Relaxed crystal structures

CsV(SO4)2 (P-3), relaxed in r2SCAN+U:
{"group": "P-3", "cell": {"a": 4.897, "c": 8.844}, "sites": [["Cs", "1a", 0, 0, 0], ["V", "1b", 0, 0, 0.5], ["S", "2d", "1/3", "2/3", 0.3101], ["O", "2d", "1/3", "2/3", 0.1458], ["O", "6g", 0.0712, 0.3614, 0.3666]]}
